Relaxed structures from a DFT study of Al(CH3)2 adsorbed on Al/Sc-terminated Al3Sc(111) precovered with 16.4 Al per nm²

They can include metastable forms and reference structures, such as a clean host or a free molecule. Learned potentials proposed many of the starting structures, and made any amorphous part.

A slab (Al68C2H6Sc16), relaxed in rev-vdW-DF2 with the first 32 atoms held:
92
Lattice="11.5808 0 0 -5.7904 10.0292 0 0 0 27.5" pbc="T T F"
Sc 0 0 6
Al 2.895 0 6
Sc 5.79 0 6
Al 8.686 0 6
Al -1.448 2.507 6
Al 1.448 2.507 6
Al 4.343 2.507 6
Al 7.238 2.507 6
Sc -2.895 5.015 6
Al 0 5.015 6
Sc 2.895 5.015 6
Al 5.79 5.015 6
Al -4.343 7.522 6
Al -1.448 7.522 6
Al 1.448 7.522 6
Al 4.343 7.522 6
Al 1.448 0.836 8.364
Al 4.343 0.836 8.364
Al 7.238 0.836 8.364
Al 10.133 0.836 8.364
Sc 0 3.343 8.364
Al 2.895 3.343 8.364
Sc 5.79 3.343 8.364
Al 8.686 3.343 8.364
Al -1.448 5.85 8.364
Al 1.448 5.85 8.364
Al 4.343 5.85 8.364
Al 7.238 5.85 8.364
Sc -2.895 8.358 8.364
Al 0 8.358 8.364
Sc 2.895 8.358 8.364
Al 5.79 8.358 8.364
Al -0.001 1.7 10.724
Al 5.795 1.706 10.713
Sc 8.686 1.661 10.749
Al 4.346 4.177 10.735
Al 2.88 6.681 10.729
Sc 5.773 6.686 10.75
Al -4.349 9.194 10.719
Al -1.471 9.187 10.697
Al 1.456 9.183 10.699
Al 4.324 9.191 10.733
Sc 2.904 1.683 10.77
Al -1.481 4.204 10.795
Al 1.427 4.181 10.752
Al 7.246 4.186 10.785
Al -2.915 6.685 10.825
Sc -0.021 6.7 10.756
Sc -0.017 0.044 13.02
Sc -0.001 10.007 12.968
Al -1.46 2.542 13.147
Al 1.427 2.501 13.149
Al 7.239 2.518 13.106
Sc 2.888 5.006 13.103
Al 5.767 4.976 13.098
Al 1.46 7.518 13.107
Al 4.328 7.568 13.123
Al -2.904 9.988 13.071
Al 8.67 0.007 13.22
Al 4.346 2.458 13.2
Al 0.005 5.053 13.151
Al -1.479 7.562 13.245
Al 7.159 7.553 13.159
Sc -2.924 5.063 13.433
Al 6.153 1.48 15.358
Al 4.34 4.061 15.431
Al -1.52 9.538 15.431
Al 1.783 0.454 15.472
Al -0.63 1.548 15.532
Al 1.392 5.873 15.539
Al 5.611 8.577 15.523
Al 1.039 8.679 15.486
Al 8.442 2.821 15.589
Al -0.804 4.218 15.639
Al 6.416 5.673 15.619
Al 3.803 6.749 15.64
Al 1.713 3.181 15.739
Al -3.46 7.673 15.747
Al -0.987 6.91 15.958
Al 3.255 9.873 16.101
Al 3.795 1.837 16.848
Al -2.886 5.254 16.967
Al 6.109 3.266 17.329
H 9.316 1.975 19.015
Al 7.807 4.09 19.229
C 8.966 2.61 19.843
H 6.373 6.156 19.902
H -1.724 3.014 20.354
C 6.995 5.425 20.439
H 8.435 1.967 20.563
H 7.779 5.98 20.978
H 6.361 4.929 21.191

A slab (Al68C2H6Sc16), relaxed in rev-vdW-DF2 with the first 32 atoms held:
92
Lattice="11.5808 0 0 -5.7904 10.0292 0 0 0 27.5" pbc="T T F"
Sc 0 0 6
Al 2.895 0 6
Sc 5.79 0 6
Al 8.686 0 6
Al -1.448 2.507 6
Al 1.448 2.507 6
Al 4.343 2.507 6
Al 7.238 2.507 6
Sc -2.895 5.015 6
Al 0 5.015 6
Sc 2.895 5.015 6
Al 5.79 5.015 6
Al -4.343 7.522 6
Al -1.448 7.522 6
Al 1.448 7.522 6
Al 4.343 7.522 6
Al 1.448 0.836 8.364
Al 4.343 0.836 8.364
Al 7.238 0.836 8.364
Al 10.133 0.836 8.364
Sc 0 3.343 8.364
Al 2.895 3.343 8.364
Sc 5.79 3.343 8.364
Al 8.686 3.343 8.364
Al -1.448 5.85 8.364
Al 1.448 5.85 8.364
Al 4.343 5.85 8.364
Al 7.238 5.85 8.364
Sc -2.895 8.358 8.364
Al 0 8.358 8.364
Sc 2.895 8.358 8.364
Al 5.79 8.358 8.364
Sc 2.906 1.672 10.729
Al 5.785 1.678 10.739
Al -1.444 4.174 10.722
Al 4.312 4.188 10.745
Al 7.211 4.173 10.715
Al -2.908 6.702 10.697
Sc 5.795 6.687 10.736
Al -1.457 9.194 10.722
Al 1.456 9.188 10.718
Al -0.008 1.658 10.765
Sc 8.666 1.682 10.765
Al 1.442 4.187 10.753
Sc -0.015 6.677 10.752
Al 2.892 6.685 10.764
Al -4.358 9.211 10.788
Al 4.355 9.209 10.781
Al 1.45 2.536 13.019
Sc 8.63 5.047 12.989
Sc 0.042 9.997 13.039
Al -1.455 2.586 13.079
Al 5.749 4.984 13.094
Al -1.491 7.538 13.074
Al 1.443 7.534 13.068
Al 4.35 7.513 13.121
Al 2.909 10.02 13.131
Al 2.927 0.008 13.172
Al 4.372 2.473 13.155
Sc 2.876 5.028 13.197
Al -4.332 7.549 13.155
Sc 0.003 0.037 13.332
Al 7.238 2.514 13.302
Al -0.041 5.043 13.28
Al 0.283 2.943 15.369
Al 9.768 1.285 15.49
Al 2.556 1.832 15.454
Al 6.947 4.956 15.519
Al 4.482 6.037 15.545
Al -2.512 6.615 15.468
Al -0.379 8.185 15.464
Al -2.18 3.907 15.56
Al 2.059 7.003 15.609
Al 4.191 8.711 15.578
Al 1.736 9.782 15.622
Al 5.051 0.841 15.738
Al 4.703 3.44 15.758
Al 6.575 7.714 15.82
Al -2.873 9.284 15.891
Al 7.263 2.349 16.159
Al -0.104 5.527 16.233
Al 2.365 4.464 16.45
Al 0.444 0.294 16.601
Al 9.903 0.4 18.245
H 3.64 7.84 18.544
H -1.647 2.986 18.706
C 3.415 8.774 19.079
C 9.545 2.09 19.213
H 2.321 8.838 19.208
H 8.468 2.239 19.397
H 3.856 8.692 20.088
H 10.032 2.026 20.202

A slab (Al68C2H6Sc16), relaxed in rev-vdW-DF2 with the first 32 atoms held:
92
Lattice="11.5808 0 0 -5.7904 10.0292 0 0 0 27.5" pbc="T T F"
Sc 0 0 6
Al 2.895 0 6
Sc 5.79 0 6
Al 8.686 0 6
Al -1.448 2.507 6
Al 1.448 2.507 6
Al 4.343 2.507 6
Al 7.238 2.507 6
Sc -2.895 5.015 6
Al 0 5.015 6
Sc 2.895 5.015 6
Al 5.79 5.015 6
Al -4.343 7.522 6
Al -1.448 7.522 6
Al 1.448 7.522 6
Al 4.343 7.522 6
Al 1.448 0.836 8.364
Al 4.343 0.836 8.364
Al 7.238 0.836 8.364
Al 10.133 0.836 8.364
Sc 0 3.343 8.364
Al 2.895 3.343 8.364
Sc 5.79 3.343 8.364
Al 8.686 3.343 8.364
Al -1.448 5.85 8.364
Al 1.448 5.85 8.364
Al 4.343 5.85 8.364
Al 7.238 5.85 8.364
Sc -2.895 8.358 8.364
Al 0 8.358 8.364
Sc 2.895 8.358 8.364
Al 5.79 8.358 8.364
Sc 2.892 1.685 10.726
Sc 8.672 1.681 10.735
Al -1.435 4.172 10.717
Al 1.427 4.195 10.73
Al 4.322 4.191 10.715
Al 7.223 4.175 10.695
Al -2.895 6.705 10.732
Al 2.892 6.72 10.74
Al -1.436 9.19 10.732
Al 1.43 9.208 10.742
Al -0.002 1.652 10.763
Al 5.776 1.674 10.757
Sc -0.006 6.688 10.779
Sc 5.795 6.687 10.755
Al -4.366 9.204 10.764
Al 4.353 9.204 10.799
Sc 8.658 4.961 12.989
Sc 2.88 5.07 13.046
Al -2.869 9.969 12.98
Al -1.444 2.505 13.067
Al 1.47 2.579 13.097
Al 5.753 4.985 13.066
Al 1.454 7.562 13.116
Al 2.911 10.026 13.114
Al 4.328 2.524 13.179
Al 7.213 2.512 13.159
Al -4.319 7.488 13.192
Al -1.481 7.475 13.204
Al 4.369 7.518 13.222
Sc -0.004 10.028 13.169
Sc 0.051 0.016 13.325
Al -0.02 5.015 13.303
Al 2.688 1.296 15.337
Al 0.199 2.298 15.433
Al 6.928 4.485 15.438
Al -2.918 8.792 15.423
Al 9.361 3.463 15.484
Al 4.485 5.574 15.47
Al 2.001 6.543 15.546
Al 1.693 9.228 15.517
Al 9.678 0.785 15.592
Al -2.514 6.163 15.623
Al 7.194 1.806 15.81
Al 2.302 3.9 15.787
Al -0.432 7.731 15.774
Al 4.172 8.214 15.911
Al 4.755 2.88 15.968
Al 6.608 7.209 15.958
Al -0.125 5.016 16.2
Al 5.082 0.238 16.318
Al -5.317 9.86 16.589
Al 1.077 1.944 18.16
H -1.325 3.006 18.526
H 3.562 1.24 18.709
C -0.379 2.928 19.08
C 2.767 1.836 19.181
H 3.169 2.841 19.389
H -0.065 3.941 19.381
H -0.588 2.369 20.011
H 2.533 1.369 20.155

A slab (Al68C2H6Sc16), relaxed in rev-vdW-DF2 with the first 32 atoms held:
92
Lattice="11.5808 0 0 -5.7904 10.0292 0 0 0 27.5" pbc="T T F"
Sc 0 0 6
Al 2.895 0 6
Sc 5.79 0 6
Al 8.686 0 6
Al -1.448 2.507 6
Al 1.448 2.507 6
Al 4.343 2.507 6
Al 7.238 2.507 6
Sc -2.895 5.015 6
Al 0 5.015 6
Sc 2.895 5.015 6
Al 5.79 5.015 6
Al -4.343 7.522 6
Al -1.448 7.522 6
Al 1.448 7.522 6
Al 4.343 7.522 6
Al 1.448 0.836 8.364
Al 4.343 0.836 8.364
Al 7.238 0.836 8.364
Al 10.133 0.836 8.364
Sc 0 3.343 8.364
Al 2.895 3.343 8.364
Sc 5.79 3.343 8.364
Al 8.686 3.343 8.364
Al -1.448 5.85 8.364
Al 1.448 5.85 8.364
Al 4.343 5.85 8.364
Al 7.238 5.85 8.364
Sc -2.895 8.358 8.364
Al 0 8.358 8.364
Sc 2.895 8.358 8.364
Al 5.79 8.358 8.364
Sc 2.895 1.686 10.729
Sc 8.682 1.681 10.742
Al -1.435 4.172 10.726
Al 1.42 4.184 10.726
Al 4.332 4.182 10.705
Al 7.237 4.176 10.694
Al -2.896 6.703 10.738
Al 2.888 6.724 10.719
Sc 5.798 6.685 10.74
Al -1.442 9.195 10.746
Al 1.431 9.207 10.747
Al 0 1.655 10.773
Al 5.776 1.671 10.758
Sc -0.012 6.69 10.779
Al -4.359 9.205 10.778
Al 4.353 9.204 10.788
Al 5.759 4.988 13.05
Sc 8.665 4.958 13.013
Sc 2.882 5.068 12.994
Al -2.894 10.019 13.031
Al 7.2 2.518 13.119
Al 10.135 2.5 13.12
Al 1.474 2.559 13.109
Al 4.355 7.508 13.136
Al 1.443 7.557 13.113
Al 2.887 10.018 13.105
Sc 5.777 0.004 13.185
Al 4.306 2.523 13.23
Al -1.485 7.476 13.207
Al 7.245 7.486 13.197
Sc 0.011 0.005 13.332
Al -0.01 5.02 13.279
Al 6.918 4.429 15.438
Al 4.491 5.52 15.436
Al -2.876 8.707 15.394
Al 2.612 1.203 15.497
Al 0.201 2.249 15.5
Al 2.022 6.501 15.528
Al 1.697 9.176 15.532
Al 9.672 0.746 15.604
Al 9.338 3.409 15.564
Al 2.31 3.838 15.577
Al 7.152 1.742 15.714
Al -2.495 6.085 15.695
Al 4.221 8.178 15.746
Al -0.415 7.669 15.798
Al 4.729 2.814 16.041
Al 6.633 7.136 15.974
Al -0.092 4.949 16.158
Al 5.077 0.175 16.397
Al -5.316 9.794 16.619
Al 10.726 1.343 18.303
H 1.013 3.181 18.627
H 2.859 9.842 18.811
C 0.092 2.868 19.139
C 9.083 0.735 19.225
H 8.305 1.516 19.191
H -0.571 3.745 19.234
H 0.371 2.57 20.166
H 9.315 0.556 20.289

A slab (Al68C2H6Sc16), relaxed in rev-vdW-DF2 with the first 32 atoms held:
92
Lattice="11.5808 0 0 -5.7904 10.0292 0 0 0 27.5" pbc="T T F"
Sc 0 0 6
Al 2.895 0 6
Sc 5.79 0 6
Al 8.686 0 6
Al -1.448 2.507 6
Al 1.448 2.507 6
Al 4.343 2.507 6
Al 7.238 2.507 6
Sc -2.895 5.015 6
Al 0 5.015 6
Sc 2.895 5.015 6
Al 5.79 5.015 6
Al -4.343 7.522 6
Al -1.448 7.522 6
Al 1.448 7.522 6
Al 4.343 7.522 6
Al 1.448 0.836 8.364
Al 4.343 0.836 8.364
Al 7.238 0.836 8.364
Al 10.133 0.836 8.364
Sc 0 3.343 8.364
Al 2.895 3.343 8.364
Sc 5.79 3.343 8.364
Al 8.686 3.343 8.364
Al -1.448 5.85 8.364
Al 1.448 5.85 8.364
Al 4.343 5.85 8.364
Al 7.238 5.85 8.364
Sc -2.895 8.358 8.364
Al 0 8.358 8.364
Sc 2.895 8.358 8.364
Al 5.79 8.358 8.364
Al 0.005 1.656 10.742
Sc 2.886 1.683 10.737
Al 5.779 1.68 10.714
Sc 8.68 1.659 10.709
Al -1.464 4.202 10.745
Al 1.432 4.18 10.732
Al 4.354 4.186 10.706
Al 2.89 6.712 10.728
Al -1.485 9.186 10.727
Al 1.438 9.185 10.721
Al 7.244 4.184 10.776
Al -2.902 6.665 10.78
Sc 0.004 6.7 10.768
Sc 5.781 6.679 10.768
Al -4.36 9.197 10.786
Al 4.357 9.201 10.759
Al -1.427 2.519 12.966
Sc 2.943 5.052 13.014
Sc -0.068 10.011 13.011
Al 4.361 2.531 13.06
Al 7.224 2.468 13.091
Al 0.057 5.006 13.11
Al -4.348 7.536 13.135
Al 2.809 10.024 13.087
Al 2.879 0.029 13.176
Al 1.461 2.55 13.171
Al 5.799 4.996 13.235
Al -1.477 7.505 13.162
Al 4.325 7.566 13.155
Sc 11.56 0.033 13.255
Sc 8.702 4.982 13.284
Al 1.429 7.527 13.325
Al -0.39 3.262 15.297
Al 9.083 1.833 15.398
Al 4.485 1.216 15.469
Al 4.141 3.866 15.464
Al 3.635 9.18 15.537
Al 7.001 0.196 15.614
Al 1.642 4.928 15.64
Al -0.803 5.926 15.585
Al 3.816 6.502 15.619
Al -3.153 6.993 15.589
Al 5.981 8.109 15.582
Al -0.974 8.607 15.595
Al 6.673 2.865 15.725
Al 1.988 2.269 15.935
Al -3.487 9.672 15.897
Al 6.299 5.468 16.039
Al 1.404 7.564 16.221
Al -0.141 0.656 16.506
Al 8.762 4.451 16.576
Al 10.009 2.509 18.155
H 0.606 3.958 18.498
H 7.86 1.048 18.569
C -0.091 3.395 19.136
C 8.631 1.53 19.189
H 0.489 2.647 19.701
H 9.119 0.747 19.794
H 8.126 2.225 19.881
H -0.532 4.102 19.86

A slab (Al67Sc16), relaxed in rev-vdW-DF2 with the first 32 atoms held:
83
Lattice="11.5808 0 0 -5.7904 10.0292 0 0 0 27.5" pbc="T T F"
Sc 0 0 6
Al 2.895 0 6
Sc 5.79 0 6
Al 8.686 0 6
Al -1.448 2.507 6
Al 1.448 2.507 6
Al 4.343 2.507 6
Al 7.238 2.507 6
Sc -2.895 5.015 6
Al 0 5.015 6
Sc 2.895 5.015 6
Al 5.79 5.015 6
Al -4.343 7.522 6
Al -1.448 7.522 6
Al 1.448 7.522 6
Al 4.343 7.522 6
Al 1.448 0.836 8.364
Al 4.343 0.836 8.364
Al 7.238 0.836 8.364
Al 10.133 0.836 8.364
Sc 0 3.343 8.364
Al 2.895 3.343 8.364
Sc 5.79 3.343 8.364
Al 8.686 3.343 8.364
Al -1.448 5.85 8.364
Al 1.448 5.85 8.364
Al 4.343 5.85 8.364
Al 7.238 5.85 8.364
Sc -2.895 8.358 8.364
Al 0 8.358 8.364
Sc 2.895 8.358 8.364
Al 5.79 8.358 8.364
Sc 2.891 1.683 10.737
Sc 8.68 1.681 10.744
Al -1.438 4.173 10.715
Al 1.428 4.186 10.731
Al 4.333 4.182 10.71
Al 7.232 4.171 10.697
Al -2.897 6.701 10.734
Al 2.892 6.719 10.72
Sc 5.8 6.688 10.748
Al 1.423 9.21 10.75
Al 0.001 1.659 10.758
Al 5.778 1.67 10.766
Sc -0.009 6.685 10.774
Al -4.36 9.204 10.756
Al -1.44 9.197 10.751
Al 4.348 9.203 10.768
Sc 8.676 4.959 12.998
Sc 2.893 5.073 13
Al -2.904 10.015 13.03
Al -1.418 2.5 13.109
Al 5.774 4.98 13.051
Al 4.35 7.514 13.14
Al 1.447 7.559 13.12
Al 2.897 10.024 13.114
Sc 5.777 0.002 13.208
Al 4.313 2.528 13.193
Al 7.212 2.515 13.161
Al 1.468 2.559 13.157
Al -1.49 7.479 13.178
Al 7.247 7.492 13.222
Sc -5.788 10.024 13.224
Al -0.004 5.016 13.277
Al 6.993 4.464 15.432
Al 4.562 5.559 15.435
Al -2.802 8.741 15.397
Al 2.736 1.241 15.52
Al 9.43 3.45 15.533
Al 2.106 6.549 15.535
Al 9.767 0.782 15.589
Al 0.293 2.28 15.628
Al 2.39 3.873 15.609
Al -2.421 6.125 15.645
Al 1.78 9.224 15.561
Al -0.337 7.72 15.699
Al 7.268 1.79 15.812
Al 4.299 8.214 15.767
Al 4.834 2.836 15.944
Al 6.713 7.155 16.057
Al -0.017 5.006 16.152
Al 5.178 0.202 16.426
Al -5.215 9.803 16.467
